Relaxed point defects in Cu2SiBeTe4 (I-4)

Each is one defect in a periodic cell, named by the atoms that it adds and removes. Nearby atoms may have rearranged, and its site needn't be the most stable one. Unless it was free, the lattice is the bulk crystal's, which may come from another functional.

One Te vacancy (Be6Cu12Si6Te23, charge -2), loosely relaxed in r2SCAN:
47
Lattice="2.9462 -8.8386 -5.7698 2.9462 8.8386 -5.7698 8.8386 -2.9462 5.7698" pbc="T T T"
Cu 5.944 0.004 -11.471
Cu 5.892 -2.945 -8.641
Be 8.83 0.005 -8.626
Cu 5.864 2.996 -8.6
Te 7.462 -4.474 -7.277
Te 4.348 -1.42 -7.272
Te 10.327 -1.408 -7.29
Te 7.407 1.449 -7.248
Te 4.412 4.562 -7.222
Si 5.899 -5.878 -5.792
Cu 8.935 -2.951 -5.807
Cu 2.938 -2.948 -5.753
Si 5.866 0.024 -5.805
Cu 8.844 2.94 -5.766
Te 7.318 -1.534 -4.376
Te 4.416 1.564 -4.391
Te 7.318 -7.377 -4.263
Te 4.473 -4.384 -4.268
Te 10.421 -4.388 -4.307
Te 13.236 -1.488 -4.264
Te 10.387 1.563 -4.259
Te 4.499 7.417 -4.224
Te 7.476 4.08 -3.971
Cu 9.068 -0.254 -3.188
Cu 2.869 0.103 -3.014
Be 5.724 2.99 -3.028
Cu 8.857 -5.832 -2.905
Be 5.9 -2.883 -2.928
Be 11.774 -2.937 -2.91
Be 11.779 2.997 -2.787
Cu 8.93 5.828 -2.8
Te 4.501 -1.355 -1.739
Te 10.358 -7.398 -1.515
Te 7.272 -4.355 -1.517
Te 10.344 -1.502 -1.469
Te 1.422 1.523 -1.482
Te 10.379 4.324 -1.338
Si 8.585 2.695 -0.226
Si 8.866 -8.815 0.023
Si 8.803 -2.953 -0.029
Cu 11.723 0.136 -0.032
Si 3.186 -2.918 0.08
Cu 5.601 -0.321 0.234
Te 10.217 -4.453 1.472
Te 7.438 -1.449 1.51
Te 10.229 1.493 1.511
Be 8.889 0.04 2.876

One Be vacancy (Be5Cu12Si6Te24, charge -2), loosely relaxed in r2SCAN:
47
Lattice="2.9462 -8.8386 -5.7698 2.9462 8.8386 -5.7698 8.8386 -2.9462 5.7698" pbc="T T T"
Cu 5.891 -0.01 -11.527
Cu 5.959 -2.99 -8.597
Be 8.834 0.008 -8.649
Cu 5.87 2.936 -8.624
Te 7.421 -4.591 -7.288
Te 4.388 -1.468 -7.296
Te 10.276 -1.449 -7.282
Te 7.388 1.402 -7.241
Te 4.387 4.493 -7.24
Si 5.876 -5.816 -5.782
Cu 8.784 -3.003 -5.826
Si 5.827 -0.016 -5.756
Si 11.755 -0.002 -5.773
Cu 3.006 2.881 -5.73
Cu 8.781 3.001 -5.732
Te 7.281 -7.376 -4.286
Te 10.385 -4.413 -4.318
Te 7.319 -1.529 -4.306
Te 13.187 -1.51 -4.272
Te 4.588 1.515 -4.254
Te 10.352 1.514 -4.273
Te 7.217 4.394 -4.258
Te 4.485 7.394 -4.277
Te 4.43 -4.37 -4.24
Cu 2.958 0.059 -2.965
Cu 8.827 -5.877 -2.898
Be 11.779 -2.991 -2.886
Be 5.882 -2.913 -2.883
Cu 8.822 -0.012 -2.851
Be 11.785 2.957 -2.86
Te 10.339 -7.419 -1.495
Te 7.303 -4.369 -1.495
Te 4.461 -1.454 -1.524
Te 10.37 -1.537 -1.494
Te 1.43 1.519 -1.478
Te 7.346 1.58 -1.537
Te 10.336 4.367 -1.479
Cu 11.772 -5.881 0
Si 3.023 -2.922 0
Si 8.823 -2.936 -0.014
Cu 5.934 0.065 -0.031
Si 8.851 2.843 -0.017
Te 10.242 -4.437 1.487
Te 7.419 -1.416 1.48
Te 10.315 1.415 1.52
Cu 5.883 -2.975 2.807
Be 8.865 -0.003 2.893

One Be vacancy (Be5Cu12Si6Te24, charge -1, atomic moments summing to 0.7 μB), relaxed in r2SCAN:
47
Lattice="2.9462 -8.8386 -5.7698 2.9462 8.8386 -5.7698 8.8386 -2.9462 5.7698" pbc="T T T"
Cu 5.892 -0.009 -11.529
Be 8.83 0.007 -8.653
Cu 5.957 -2.99 -8.615
Cu 5.872 2.94 -8.626
Te 7.44 -4.556 -7.262
Te 4.382 -1.481 -7.294
Te 10.276 -1.452 -7.282
Te 7.388 1.407 -7.241
Te 4.386 4.491 -7.244
Si 5.881 -5.83 -5.781
Cu 8.802 -2.981 -5.795
Si 5.826 -0.012 -5.773
Si 11.76 -0.006 -5.78
Cu 3.013 2.888 -5.726
Cu 8.783 3.001 -5.729
Te 7.286 -7.383 -4.28
Te 10.376 -4.41 -4.298
Te 7.306 -1.517 -4.298
Te 13.194 -1.508 -4.274
Te 4.587 1.51 -4.251
Te 10.353 1.513 -4.275
Te 7.214 4.387 -4.252
Te 4.483 7.39 -4.279
Te 4.432 -4.375 -4.246
Cu 2.962 0.06 -2.96
Cu 8.821 -5.881 -2.891
Be 11.79 -2.984 -2.9
Be 5.881 -2.922 -2.891
Cu 8.825 -0.013 -2.86
Te 10.338 -7.418 -1.492
Te 7.297 -4.372 -1.494
Te 4.462 -1.46 -1.526
Te 10.378 -1.528 -1.486
Te 1.433 1.514 -1.482
Te 7.321 1.562 -1.525
Te 10.339 4.373 -1.486
Cu 11.771 -5.885 0.007
Si 3.024 -2.928 -0.008
Si 8.825 -2.941 -0.022
Cu 5.928 0.053 -0.017
Si 8.844 2.87 -0.024
Te 10.248 -4.435 1.49
Te 7.422 -1.423 1.481
Te 10.304 1.413 1.511
Cu 5.882 -2.972 2.798
Be 8.839 -5.883 2.894
Be 8.858 -0.002 2.886

One Si vacancy (Be6Cu12Si5Te24, charge -4), loosely relaxed in r2SCAN:
47
Lattice="2.9462 -8.8386 -5.7698 2.9462 8.8386 -5.7698 8.8386 -2.9462 5.7698" pbc="T T T"
Cu 5.88 -0.005 -11.507
Cu 5.781 -2.892 -8.632
Te 7.355 -4.421 -7.265
Te 10.253 -1.415 -7.272
Te 4.412 4.45 -7.267
Te 4.42 -1.309 -7.226
Te 7.373 1.335 -7.246
Cu 2.995 -2.882 -5.866
Si 5.88 -5.853 -5.778
Si 11.777 -0.02 -5.768
Cu 8.769 2.853 -5.791
Cu 8.744 -2.892 -5.735
Cu 3.013 2.915 -5.702
Te 7.353 -7.393 -4.347
Te 4.487 -4.344 -4.292
Te 10.321 -4.347 -4.334
Te 7.232 -1.487 -4.287
Te 4.568 1.489 -4.326
Te 7.283 4.37 -4.276
Te 13.186 -1.512 -4.245
Te 10.359 1.474 -4.249
Te 4.492 7.407 -4.242
Be 5.892 -8.696 -2.854
Cu 3.043 -5.927 -2.895
Cu 8.839 -5.874 -2.9
Be 6.047 -2.957 -2.903
Cu 8.822 -0.124 -2.891
Cu 2.986 0.097 -2.94
Be 5.732 2.939 -2.912
Be 11.808 2.926 -2.872
Cu 8.816 5.887 -2.887
Be 11.792 -3.066 -2.836
Te 7.331 1.531 -1.568
Te 10.346 -7.406 -1.49
Te 4.472 -1.534 -1.548
Te 10.395 -1.536 -1.459
Te 1.417 1.516 -1.477
Te 10.34 4.346 -1.473
Te 7.322 -4.441 -1.412
Cu 5.925 -0.007 -0.063
Si 8.875 -2.966 -0.02
Si 2.96 -2.915 -0.005
Si 8.78 2.922 0.016
Te 10.277 -4.456 1.507
Te 7.428 -1.45 1.48
Te 10.253 1.427 1.465
Be 8.844 0.008 2.891

One Si vacancy (Be6Cu12Si5Te24, charge -3, atomic moments summing to 0.7 μB), relaxed in r2SCAN:
47
Lattice="2.9462 -8.8386 -5.7698 2.9462 8.8386 -5.7698 8.8386 -2.9462 5.7698" pbc="T T T"
Cu 5.88 -0.001 -11.509
Cu 5.783 -2.887 -8.631
Te 7.353 -4.423 -7.273
Te 10.25 -1.411 -7.28
Te 4.413 4.439 -7.263
Te 4.408 -1.31 -7.225
Te 7.365 1.317 -7.215
Si 5.88 -5.858 -5.776
Si 11.787 -0.025 -5.775
Cu 8.783 2.865 -5.821
Cu 8.745 -2.874 -5.746
Cu 3.011 2.896 -5.708
Te 7.347 -7.394 -4.342
Te 4.474 -4.35 -4.295
Te 10.311 -4.353 -4.335
Te 7.24 -1.465 -4.263
Te 4.551 1.463 -4.282
Te 10.367 1.487 -4.271
Te 7.296 4.363 -4.283
Te 13.196 -1.508 -4.242
Te 4.483 7.416 -4.238
Be 5.881 -8.693 -2.856
Cu 3.055 -5.933 -2.872
Cu 8.836 -5.878 -2.9
Be 11.795 -3.063 -2.865
Be 5.996 -2.943 -2.903
Cu 8.844 -0.099 -2.9
Cu 2.971 0.067 -2.909
Be 5.778 2.935 -2.903
Be 11.811 2.923 -2.879
Cu 8.817 5.889 -2.89
Te 7.347 1.527 -1.554
Te 10.345 -7.405 -1.495
Te 4.46 -1.538 -1.519
Te 10.399 -1.542 -1.473
Te 1.414 1.517 -1.48
Te 10.348 4.355 -1.484
Te 7.321 -4.42 -1.445
Cu 11.833 -5.836 -0.099
Cu 5.923 -0.004 -0.054
Si 8.864 -2.965 -0.02
Si 2.945 -2.925 0.013
Si 8.797 2.936 0.001
Te 10.278 -4.464 1.495
Te 7.426 -1.446 1.481
Te 10.263 1.432 1.467
Be 8.844 0.009 2.887

One interstitial Te atom (Be6Cu12Si6Te25, charge -2), loosely relaxed in r2SCAN:
49
Lattice="2.9462 -8.8386 -5.7698 2.9462 8.8386 -5.7698 8.8386 -2.9462 5.7698" pbc="T T T"
Cu 5.88 2.809 -8.681
Be 8.801 -0.043 -8.623
Cu 5.984 -2.995 -8.425
Te 4.446 4.481 -7.365
Te 4.353 -1.376 -7.275
Te 10.333 -1.432 -7.316
Te 7.357 1.34 -7.196
Te 7.509 -4.536 -7.131
Cu 9.68 -3.602 -6.245
Cu 3.092 3.007 -5.891
Cu 3.006 -2.979 -5.807
Si 5.917 -5.913 -5.698
Cu 14.61 -3.099 -5.693
Si 5.825 -0.072 -5.653
Cu 8.692 2.849 -5.637
Te 7.297 -1.666 -4.349
Te 10.389 1.438 -4.303
Te 4.359 1.494 -4.327
Te 7.308 -7.425 -4.191
Te 11.676 -5.812 -4.19
Te 4.446 -4.43 -4.23
Te 13.097 -1.626 -4.238
Te 7.214 4.387 -4.242
Te 4.427 7.322 -4.215
Te 9.612 -3.805 -3.759
Cu 8.803 -0.106 -3.029
Be 5.761 2.862 -2.927
Be 5.863 -2.947 -2.821
Cu 2.884 0.002 -2.831
Be 11.545 -2.843 -2.744
Cu 8.601 -5.904 -2.606
Te 7.276 1.43 -1.745
Te 10.488 4.349 -1.735
Te 10.38 -7.45 -1.505
Te 4.452 -1.479 -1.465
Te 10.293 -1.328 -1.361
Te 1.411 1.395 -1.28
Te 7.114 -4.344 -1.239
Si 8.235 3.606 -0.772
Si 8.876 -8.882 -0.01
Si 2.927 -2.931 -0.008
Si 8.81 -2.878 0.027
Cu 5.905 0.094 -0.029
Te 10.307 -4.443 1.408
Te 7.47 -1.308 1.48
Te 10.698 1.074 1.759
Be 8.919 -5.924 2.743
Cu 5.96 -2.909 2.743
Be 9.012 -0.106 2.988

One interstitial Te atom (Be6Cu12Si6Te25, charge -1, atomic moments summing to 0.7 μB), loosely relaxed in r2SCAN:
49
Lattice="2.9462 -8.8386 -5.7698 2.9462 8.8386 -5.7698 8.8386 -2.9462 5.7698" pbc="T T T"
Cu 5.887 2.84 -8.685
Be 8.792 -0.025 -8.632
Cu 5.991 -2.994 -8.463
Te 4.436 4.492 -7.367
Te 4.356 -1.393 -7.269
Te 10.318 -1.412 -7.314
Te 7.5 -4.544 -7.163
Te 7.349 1.354 -7.212
Cu 9.674 -3.594 -6.233
Cu 3.104 2.968 -5.916
Cu 2.994 -2.971 -5.788
Si 11.819 -0.043 -5.769
Si 5.914 -5.917 -5.691
Cu 14.609 -3.095 -5.694
Si 5.826 -0.056 -5.683
Cu 8.694 2.852 -5.653
Te 7.281 -1.637 -4.382
Te 10.376 1.439 -4.307
Te 4.359 1.471 -4.332
Te 7.209 4.381 -4.261
Te 7.316 -7.41 -4.188
Te 11.75 -5.828 -4.186
Te 4.46 -4.414 -4.236
Te 13.122 -1.605 -4.237
Te 4.434 7.332 -4.228
Te 9.687 -3.806 -3.754
Cu 8.774 -0.097 -3.03
Be 5.754 2.866 -2.959
Be 5.872 -2.934 -2.833
Cu 2.894 -0.006 -2.825
Be 11.611 -2.825 -2.727
Cu 8.621 -5.892 -2.612
Te 7.247 1.448 -1.736
Te 10.453 4.358 -1.714
Te 10.378 -7.454 -1.486
Te 4.458 -1.482 -1.464
Te 10.255 -1.346 -1.368
Te 7.119 -4.342 -1.252
Te 1.424 1.387 -1.278
Si 8.241 3.574 -0.73
Si 2.926 -2.927 -0.015
Cu 5.896 0.096 -0.012
Si 8.794 -2.898 0.053
Te 10.295 -4.445 1.436
Te 7.447 -1.322 1.498
Te 10.717 1.016 1.765
Be 8.892 -5.925 2.744
Cu 5.923 -2.918 2.768
Be 8.994 -0.13 3.011

One interstitial Be atom (Be7Cu12Si6Te24, charge +1, atomic moments summing to 0.5 μB), loosely relaxed in r2SCAN:
49
Lattice="2.9462 -8.8386 -5.7698 2.9462 8.8386 -5.7698 8.8386 -2.9462 5.7698" pbc="T T T"
Cu 5.887 -2.911 -8.681
Be 8.853 -0.014 -8.65
Te 7.397 -4.438 -7.308
Te 4.386 -1.41 -7.277
Te 7.41 1.427 -7.275
Te 4.369 4.456 -7.258
Te 10.265 -1.428 -7.176
Si 5.868 -5.803 -5.778
Cu 2.954 -2.908 -5.785
Si 5.892 0.011 -5.78
Cu 2.945 2.938 -5.756
Cu 8.787 -3.004 -5.733
Te 7.296 -7.401 -4.283
Te 10.357 -4.39 -4.263
Te 4.442 -4.322 -4.266
Te 7.313 -1.493 -4.286
Te 13.222 -1.507 -4.26
Te 4.486 1.517 -4.279
Te 10.367 1.52 -4.266
Te 7.319 4.377 -4.286
Te 4.475 7.419 -4.297
Cu 2.947 -5.872 -2.886
Cu 8.835 -5.915 -2.88
Be 5.908 -2.935 -2.893
Be 11.787 -2.934 -2.878
Cu 2.944 0.025 -2.899
Cu 8.829 0.011 -2.886
Be 5.886 2.942 -2.851
Te 10.354 -7.391 -1.478
Te 7.315 -4.389 -1.508
Te 4.454 -1.516 -1.5
Te 10.349 -1.511 -1.496
Te 1.453 1.543 -1.485
Te 7.302 1.495 -1.472
Te 10.344 4.376 -1.477
Si 8.878 -3.008 -0.051
Cu 11.786 -11.749 -0.008
Si 8.883 -8.809 0.049
Cu 5.9 -5.902 -0.007
Si 2.94 -2.936 -0.001
Si 8.809 2.943 0.005
Cu 5.868 -0.059 0.072
Te 10.274 -4.461 1.495
Te 7.516 -1.447 1.508
Te 10.263 1.457 1.481
Be 4.908 -1.255 1.725
Be 8.849 -5.887 2.901
Cu 5.876 -2.933 2.879
Be 8.879 0.057 2.947

Te in place of one Cu atom (Be6Cu11Si6Te25, charge +3), loosely relaxed in r2SCAN:
48
Lattice="2.9462 -8.8386 -5.7698 2.9462 8.8386 -5.7698 8.8386 -2.9462 5.7698" pbc="T T T"
Cu 5.834 -3.01 -8.62
Te 7.418 -4.469 -7.252
Te 4.375 -1.427 -7.292
Te 7.41 1.404 -7.273
Te 10.297 -1.443 -7.249
Te 4.376 4.462 -7.235
Te 2.96 -8.796 -5.764
Cu 2.96 -2.926 -5.775
Cu 8.835 -2.923 -5.768
Si 5.897 -0.022 -5.793
Si 5.959 -5.836 -5.679
Te 7.34 -7.423 -4.265
Te 4.467 -4.353 -4.273
Te 10.328 -4.363 -4.277
Te 7.308 -1.517 -4.294
Te 4.494 1.502 -4.32
Te 10.322 1.505 -4.269
Te 7.334 4.34 -4.289
Te 12.969 -1.25 -4.07
Te 4.695 7.132 -4.078
Cu 3 -0.053 -2.971
Cu 8.832 -5.889 -2.881
Be 5.915 -2.944 -2.876
Cu 8.796 -0.011 -2.896
Be 5.88 2.93 -2.885
Be 5.963 -8.81 -2.822
Cu 2.996 -5.845 -2.838
Be 11.698 -2.983 -2.807
Te 1.676 1.714 -1.716
Te 10.162 4.21 -1.683
Te 10.376 -7.377 -1.501
Te 7.325 -4.383 -1.498
Te 4.485 -1.507 -1.515
Te 10.3 -1.512 -1.472
Te 7.288 1.488 -1.516
Si 8.788 -8.739 -0.073
Si 3.04 -3.012 -0.067
Cu 5.902 -5.9 -0.039
Si 8.821 -2.967 0.001
Cu 5.892 -0.026 0.015
Cu 11.779 -0.031 -0.006
Si 8.725 2.898 0.042
Te 10.253 1.441 1.446
Te 10.256 -4.465 1.48
Te 7.431 -1.441 1.491
Be 8.906 -5.95 2.824
Cu 5.848 -2.909 2.811
Be 8.793 0.056 2.835

Te in place of one Cu atom (Be6Cu11Si6Te25, charge +1), loosely relaxed in r2SCAN:
48
Lattice="2.9462 -8.8386 -5.7698 2.9462 8.8386 -5.7698 8.8386 -2.9462 5.7698" pbc="T T T"
Cu 5.817 -3.021 -8.646
Te 7.482 -4.414 -7.287
Te 4.361 -1.435 -7.3
Te 10.306 -1.43 -7.254
Te 7.404 1.39 -7.305
Te 4.345 4.467 -7.238
Si 5.99 -5.821 -5.776
Cu 8.873 -2.919 -5.771
Si 5.906 -0.034 -5.816
Te 3.413 -8.223 -5.358
Te 4.493 1.49 -4.357
Te 7.33 -7.43 -4.301
Te 4.484 -4.367 -4.305
Te 10.334 -4.423 -4.315
Te 7.315 -1.528 -4.31
Te 10.259 1.562 -4.289
Te 7.335 4.343 -4.285
Te 4.665 7.165 -4.123
Te 12.864 -1.2 -3.987
Cu 3.037 -0.144 -3.043
Cu 8.848 -5.939 -2.898
Be 5.925 -2.968 -2.906
Cu 8.797 -0.007 -2.904
Be 5.891 2.914 -2.902
Be 11.713 2.918 -2.872
Cu 8.82 5.841 -2.864
Be 5.968 -8.838 -2.847
Cu 3.01 -5.799 -2.817
Be 11.673 -3.022 -2.847
Te 1.761 1.719 -1.809
Te 10.368 -7.427 -1.48
Te 7.325 -4.415 -1.526
Te 4.479 -1.565 -1.514
Te 10.272 -1.559 -1.483
Te 7.247 1.443 -1.51
Te 10.258 4.265 -1.498
Cu 5.846 -5.888 -0.058
Si 2.999 -3.041 -0.062
Si 8.757 2.896 -0.079
Si 8.735 -8.746 -0.023
Cu 11.78 -5.876 -0.003
Si 8.784 -2.986 0.009
Cu 5.875 -0.065 0.013
Cu 11.732 -0.034 -0.022
Te 10.2 1.428 1.434
Te 10.197 -4.51 1.486
Te 7.381 -1.488 1.515
Be 8.778 0.019 2.816

Te in place of one Be atom (Be5Cu12Si6Te25, charge +2), loosely relaxed in r2SCAN:
48
Lattice="2.9462 -8.8386 -5.7698 2.9462 8.8386 -5.7698 8.8386 -2.9462 5.7698" pbc="T T T"
Cu 5.888 -0.01 -11.532
Cu 5.897 -2.924 -8.655
Be 8.834 -0.004 -8.634
Cu 5.851 2.934 -8.636
Te 4.336 -1.48 -7.293
Te 7.376 1.408 -7.283
Te 4.366 4.486 -7.289
Te 10.252 -1.423 -7.244
Te 7.204 -4.232 -6.962
Si 5.889 -0.077 -5.86
Si 11.787 -0.009 -5.771
Si 5.799 -5.924 -5.667
Cu 8.877 -2.863 -5.655
Te 7.618 4.674 -4.601
Te 4.21 1.312 -4.55
Te 7.298 -7.407 -4.251
Te 10.392 -4.402 -4.275
Te 13.21 -1.514 -4.288
Te 10.357 1.519 -4.307
Te 4.475 7.407 -4.266
Te 4.409 -4.376 -4.225
Te 7.266 -1.467 -4.23
Cu 8.877 -5.925 -2.928
Be 5.873 -2.958 -2.873
Be 11.813 -2.957 -2.908
Cu 2.863 -0.034 -2.906
Cu 8.896 -0.021 -2.942
Be 11.756 2.942 -2.888
Te 5.974 2.972 -2.908
Te 7.374 -4.385 -1.577
Te 4.467 -1.451 -1.556
Te 10.347 -7.427 -1.496
Te 10.35 -1.554 -1.55
Te 1.438 1.51 -1.481
Te 10.349 4.358 -1.487
Te 7.559 1.22 -1.202
Cu 5.966 -5.949 -0.131
Si 2.91 -2.847 -0.095
Cu 11.701 0.048 -0.107
Cu 11.759 -5.916 0.009
Si 8.831 -2.957 -0.027
Cu 5.833 -0.088 0.113
Si 8.937 2.947 0.09
Te 10.216 -4.49 1.465
Te 7.484 -1.443 1.539
Te 10.339 1.409 1.548
Be 8.878 0.014 2.933
Cu 5.935 -2.881 2.957

Te in place of one Be atom (Be5Cu12Si6Te25, charge +1, atomic moments summing to 0.7 μB), relaxed in r2SCAN:
48
Lattice="2.9462 -8.8386 -5.7698 2.9462 8.8386 -5.7698 8.8386 -2.9462 5.7698" pbc="T T T"
Cu 5.82 2.953 -8.663
Cu 6.035 -3.04 -8.568
Be 8.792 0.024 -8.622
Te 4.392 -1.557 -7.308
Te 7.322 1.428 -7.267
Te 4.34 4.517 -7.295
Te 7.447 -4.579 -7.171
Te 10.189 -1.406 -7.205
Cu 14.68 -2.929 -5.759
Si 5.838 -0.1 -5.849
Si 11.745 -0.001 -5.754
Cu 8.785 2.944 -5.791
Si 5.856 -5.841 -5.72
Cu 8.798 -2.989 -5.728
Te 7.618 4.952 -4.66
Te 4.228 1.395 -4.533
Te 7.289 -1.498 -4.259
Te 13.156 -1.512 -4.266
Te 10.333 1.521 -4.272
Te 7.245 -7.379 -4.219
Te 4.415 -4.374 -4.221
Te 10.362 -4.407 -4.246
Te 4.404 7.444 -4.245
Te 6.639 2.516 -3.473
Cu 8.839 -5.916 -2.878
Be 11.826 -3.032 -2.874
Be 5.865 -2.934 -2.885
Cu 8.922 -0.093 -2.875
Cu 2.846 0.051 -2.914
Be 11.734 2.977 -2.889
Te 4.431 -1.403 -1.593
Te 10.323 -7.42 -1.461
Te 7.339 -4.364 -1.536
Te 10.387 -1.624 -1.499
Te 10.306 4.379 -1.487
Te 1.412 1.541 -1.441
Te 7.579 1.172 -1.09
Si 2.826 -2.727 -0.131
Cu 11.667 0.085 -0.112
Cu 11.762 -5.907 0.026
Si 8.805 -2.945 0.01
Cu 5.741 -0.077 0.136
Si 8.914 2.951 0.122
Te 10.22 -4.452 1.481
Te 7.474 -1.388 1.551
Te 10.343 1.44 1.582
Cu 5.936 -2.786 3.012
Be 8.88 0.043 2.956

Te in place of one Si atom (Be6Cu12Si5Te25, charge +2), relaxed in r2SCAN:
48
Lattice="2.9462 -8.8386 -5.7698 2.9462 8.8386 -5.7698 8.8386 -2.9462 5.7698" pbc="T T T"
Cu 5.864 -2.955 -8.733
Te 4.191 -1.561 -7.474
Te 7.602 1.6 -7.525
Te 7.386 -4.41 -7.259
Te 10.258 -1.457 -7.278
Te 4.391 4.432 -7.275
Si 5.896 -5.868 -5.788
Cu 14.724 -2.951 -5.766
Te 5.904 0.014 -5.796
Si 11.75 -0.02 -5.777
Cu 8.843 2.923 -5.773
Si 5.887 5.864 -5.784
Cu 8.85 -2.953 -5.747
Cu 2.943 2.973 -5.742
Te 7.333 -7.376 -4.309
Te 10.355 -4.41 -4.275
Te 4.51 -4.294 -4.338
Te 13.208 -1.491 -4.302
Te 10.342 1.488 -4.266
Te 7.317 4.365 -4.299
Te 4.481 7.388 -4.305
Te 4.307 1.63 -4.083
Te 7.52 -1.663 -4.045
Be 5.954 -8.885 -2.963
Cu 2.981 -5.822 -2.983
Be 11.74 -2.889 -2.951
Cu 8.842 -5.913 -2.898
Be 11.777 2.914 -2.871
Cu 8.833 5.857 -2.884
Be 5.924 -2.996 -2.807
Cu 2.903 -0.034 -2.813
Cu 8.873 0.008 -2.773
Be 5.908 3.009 -2.84
Te 10.315 -7.44 -1.488
Te 7.372 -4.409 -1.451
Te 4.464 -1.548 -1.475
Te 1.417 1.528 -1.478
Te 7.301 1.537 -1.467
Te 10.36 4.366 -1.491
Te 10.383 -1.538 -1.441
Cu 11.733 -5.89 -0.033
Si 8.841 -2.95 0.045
Cu 5.906 -0.019 -0.003
Si 8.844 2.954 -0.019
Te 10.254 -4.471 1.521
Te 7.397 -1.447 1.509
Te 10.216 1.413 1.472
Be 8.816 -0.012 2.89

Cu in place of one Te atom (Be6Cu13Si6Te23, charge +1), loosely relaxed in r2SCAN:
48
Lattice="2.9462 -8.8386 -5.7698 2.9462 8.8386 -5.7698 8.8386 -2.9462 5.7698" pbc="T T T"
Cu 5.917 -2.943 -8.657
Te 7.451 -4.489 -7.255
Te 4.388 -1.428 -7.253
Te 10.281 -1.419 -7.266
Te 7.425 1.443 -7.283
Te 4.4 4.475 -7.241
Si 5.88 -5.886 -5.792
Cu 8.855 -2.927 -5.761
Cu 14.721 -2.94 -5.755
Si 5.911 0.021 -5.798
Si 11.757 0.011 -5.752
Cu 2.934 2.964 -5.746
Si 5.912 5.892 -5.746
Te 7.351 -7.366 -4.321
Te 4.475 -4.381 -4.288
Te 10.367 -4.429 -4.335
Te 7.295 -1.497 -4.261
Te 13.196 -1.494 -4.278
Te 4.506 1.521 -4.254
Te 4.49 7.405 -4.279
Te 10.344 1.557 -4.235
Te 7.358 4.375 -4.227
Be 5.931 -8.824 -2.9
Cu 2.94 -5.88 -2.889
Cu 8.843 -5.864 -2.894
Be 5.894 -2.958 -2.88
Be 11.798 -2.979 -2.939
Cu 8.866 -0.057 -2.941
Cu 2.951 0.02 -2.908
Be 5.904 2.943 -2.895
Be 11.782 2.982 -2.837
Te 10.321 -7.396 -1.474
Te 7.324 -4.372 -1.498
Te 4.468 -1.504 -1.524
Te 10.354 -1.515 -1.483
Te 1.428 1.509 -1.503
Cu 7.318 1.495 -1.528
Te 10.308 4.331 -1.447
Si 8.692 2.779 -0.148
Cu 5.89 -5.879 0.001
Cu 11.775 -5.879 0.006
Si 8.835 -2.951 -0.009
Cu 5.874 -0.051 0.032
Te 10.252 -4.443 1.506
Te 7.451 -1.401 1.474
Te 10.236 1.449 1.495
Cu 5.948 -2.923 2.896
Be 8.853 0.034 2.908

Cu in place of one Te atom (Be6Cu13Si6Te23, charge -1), loosely relaxed in r2SCAN:
48
Lattice="2.9462 -8.8386 -5.7698 2.9462 8.8386 -5.7698 8.8386 -2.9462 5.7698" pbc="T T T"
Cu 6.037 -2.95 -8.583
Te 7.586 -4.572 -7.287
Te 4.39 -1.403 -7.323
Te 10.317 -1.402 -7.284
Te 7.433 1.442 -7.297
Te 4.396 4.499 -7.286
Cu 2.966 -8.836 -5.754
Si 5.952 -5.866 -5.828
Cu 2.965 -2.909 -5.795
Cu 8.886 -2.925 -5.78
Si 5.885 -0.001 -5.825
Te 7.411 -7.367 -4.366
Te 4.424 1.501 -4.399
Te 4.508 -4.376 -4.326
Te 7.296 -1.512 -4.339
Te 13.218 -1.467 -4.291
Te 4.537 7.424 -4.278
Te 10.418 -4.303 -4.248
Te 10.298 1.532 -4.207
Te 7.321 4.333 -4.22
Be 5.98 -8.802 -2.919
Cu 2.964 -5.854 -2.908
Cu 8.872 -5.835 -2.912
Be 5.909 -2.939 -2.913
Be 11.76 -2.844 -2.876
Cu 2.958 0.002 -2.928
Cu 8.549 0.148 -2.878
Be 5.976 2.634 -2.939
Be 11.75 3.004 -2.852
Te 10.357 -7.39 -1.502
Te 7.328 -4.36 -1.507
Te 4.482 -1.516 -1.529
Te 10.233 -1.382 -1.544
Te 1.463 1.512 -1.498
Cu 7.352 1.738 -1.447
Te 10.337 4.366 -1.431
Cu 5.965 0.044 -0.128
Cu 11.738 0.061 -0.051
Si 8.822 -8.787 0.017
Cu 5.895 -5.868 -0.004
Si 2.993 -2.96 0.009
Si 8.842 -2.905 -0.034
Si 8.736 2.824 0.007
Te 7.448 -1.359 1.438
Te 10.24 -4.441 1.466
Te 10.355 1.493 1.573
Cu 5.961 -2.935 2.857
Be 8.917 0.04 2.882

Cu in place of one Te atom (Be6Cu13Si6Te23, charge -3), loosely relaxed in r2SCAN:
48
Lattice="2.9462 -8.8386 -5.7698 2.9462 8.8386 -5.7698 8.8386 -2.9462 5.7698" pbc="T T T"
Cu 5.981 -2.96 -8.642
Cu 5.852 2.919 -8.548
Te 7.504 -4.577 -7.282
Te 4.361 -1.466 -7.289
Te 10.364 -1.372 -7.251
Te 7.437 1.399 -7.216
Te 4.376 4.519 -7.205
Si 5.918 -5.875 -5.776
Cu 8.93 -2.954 -5.838
Si 5.874 -0.068 -5.8
Cu 8.802 2.92 -5.655
Cu 3.079 -8.66 -5.642
Si 5.944 5.846 -5.629
Te 7.401 -7.423 -4.427
Te 7.245 -1.665 -4.354
Te 4.376 1.405 -4.367
Te 4.421 -4.455 -4.258
Te 10.41 -4.338 -4.271
Te 13.191 -1.457 -4.244
Te 4.529 7.459 -4.239
Te 7.288 4.222 -4.044
Te 9.84 1.634 -3.674
Cu 8.882 -5.924 -2.955
Be 6.009 -8.825 -2.874
Be 5.853 -3.043 -2.857
Be 11.782 -2.908 -2.904
Cu 2.911 -0.146 -2.908
Be 11.591 3.02 -2.705
Cu 8.26 -0.23 -2.563
Be 5.786 2.324 -2.586
Cu 7.853 2.028 -1.924
Te 10.446 -7.476 -1.631
Te 7.307 -4.501 -1.468
Te 4.514 -1.55 -1.459
Te 10.23 -1.539 -1.488
Te 1.5 1.537 -1.539
Te 10.471 4.637 -1.333
Cu 6.174 0.558 -1.059
Si 8.82 3.011 -0.158
Cu 11.728 -0.011 -0.052
Cu 11.772 -5.962 -0.046
Si 8.809 -3.025 0.019
Si 8.773 -8.569 0.135
Te 7.438 -1.365 1.342
Te 10.33 1.522 1.429
Te 10.172 -4.606 1.497
Cu 5.968 -2.899 2.829
Be 8.946 0.023 2.755
